Relaxed structures from a DFT study of the bcc Ta(110) / bcc Mo(110) junction

They can include metastable forms and reference structures, such as a clean host or a free molecule. Learned potentials proposed many of the starting structures, and made any amorphous part.

The stack (Mo20Ta20), relaxed in r2SCAN under constraints:
40
Lattice="5.5907 0 0 -1.8636 5.271 0 0 0 34" pbc="T T F"
Ta 0.932 1.318 6.5
Ta 3.727 1.318 6.5
Ta 0 3.953 6.5
Ta 2.795 3.953 6.5
Ta 0 0 8.895
Ta 2.795 0 8.895
Ta -0.932 2.635 8.895
Ta 1.864 2.635 8.895
Ta 0.932 1.318 11.273
Ta 3.727 1.318 11.273
Ta 0 3.953 11.273
Ta 2.795 3.953 11.273
Ta 0 0 13.673
Ta 2.795 0 13.673
Ta -0.932 2.636 13.673
Ta 1.864 2.636 13.673
Ta 0.932 1.319 16.073
Ta 3.727 1.319 16.073
Ta 0 3.954 16.073
Ta 2.795 3.954 16.073
Mo 0 0.001 18.32
Mo 2.795 0.001 18.32
Mo -0.932 2.636 18.32
Mo 1.863 2.636 18.32
Mo 0.931 1.319 20.476
Mo 3.727 1.319 20.476
Mo 0 3.954 20.476
Mo 2.795 3.954 20.476
Mo 0 0 22.66
Mo 2.796 0 22.66
Mo -0.931 2.636 22.66
Mo 1.864 2.636 22.66
Mo 0.934 1.317 24.848
Mo 3.729 1.317 24.848
Mo 0.002 3.952 24.848
Mo 2.798 3.952 24.848
Mo -0.93 2.635 27.028
Mo 1.866 2.635 27.028
Mo -1.861 5.27 27.028
Mo 0.934 5.27 27.028

One of the parted halves (Ta20), relaxed in r2SCAN with the first 8 atoms held:
20
Lattice="5.5907 0 0 -1.8636 5.271 0 0 0 34" pbc="T T F"
Ta 0.932 1.318 6.5
Ta 3.727 1.318 6.5
Ta 0 3.953 6.5
Ta 2.795 3.953 6.5
Ta 0 0 8.895
Ta 2.795 0 8.895
Ta -0.932 2.635 8.895
Ta 1.864 2.635 8.895
Ta 0.932 1.318 11.275
Ta 3.727 1.318 11.274
Ta 0 3.953 11.274
Ta 2.795 3.953 11.275
Ta 0 0 13.661
Ta 2.796 0 13.661
Ta -0.932 2.635 13.661
Ta 1.864 2.635 13.661
Ta 0.931 1.318 15.976
Ta 3.727 1.318 15.976
Ta 0 3.954 15.976
Ta 2.795 3.953 15.976

One of the parted halves (Mo20), relaxed in r2SCAN with the first 8 atoms held:
20
Lattice="5.5907 0 0 -1.8636 5.271 0 0 0 34" pbc="T T F"
Mo 0.934 1.317 24.848
Mo 3.729 1.317 24.848
Mo 0.002 3.952 24.848
Mo 2.798 3.952 24.848
Mo -0.93 2.635 27.028
Mo 1.866 2.635 27.028
Mo -1.861 5.27 27.028
Mo 0.934 5.27 27.028
Mo 0.002 0.001 18.406
Mo 2.797 0.001 18.405
Mo -0.931 2.636 18.406
Mo 1.865 2.636 18.406
Mo 0.933 1.318 20.454
Mo 3.729 1.318 20.454
Mo 0.002 3.953 20.454
Mo 2.797 3.954 20.454
Mo 0.002 0 22.66
Mo 2.798 0 22.662
Mo -0.929 2.635 22.661
Mo 1.866 2.635 22.66
